Relaxed point defects in HfCoGa5 (P4/mmm)

Each is one defect in a periodic cell, named by the atoms that it adds and removes. Nearby atoms may have rearranged, and its site needn't be the most stable one. Unless it was free, the lattice is the bulk crystal's, which may come from another functional.

One interstitial H atom (Co2Ga10HHf2), relaxed in r2SCAN with the lattice free:
15
Lattice="-4.0826 -4.0826 0 -8.1651 0 0 20.4128 0 -6.6658" pbc="T T T"
Hf 12.288 -0.038 -6.657
Hf 16.371 -0.038 -6.657
Ga 10.247 -2.079 -6.623
Ga 14.33 -2.079 -6.537
Ga 4.126 -2.079 -4.597
Ga 8.203 -2.079 -4.597
Ga 6.165 -0.041 -4.597
Ga 10.247 -0.035 -4.597
Co 4.123 -0.038 -3.325
Co 8.206 -0.038 -3.325
H 2.082 -2.079 -2.271
Ga 2.082 -4.028 -2.031
Ga 0.133 -2.079 -2.031
Ga 4.032 -2.079 -2.031
Ga 2.082 -0.129 -2.031
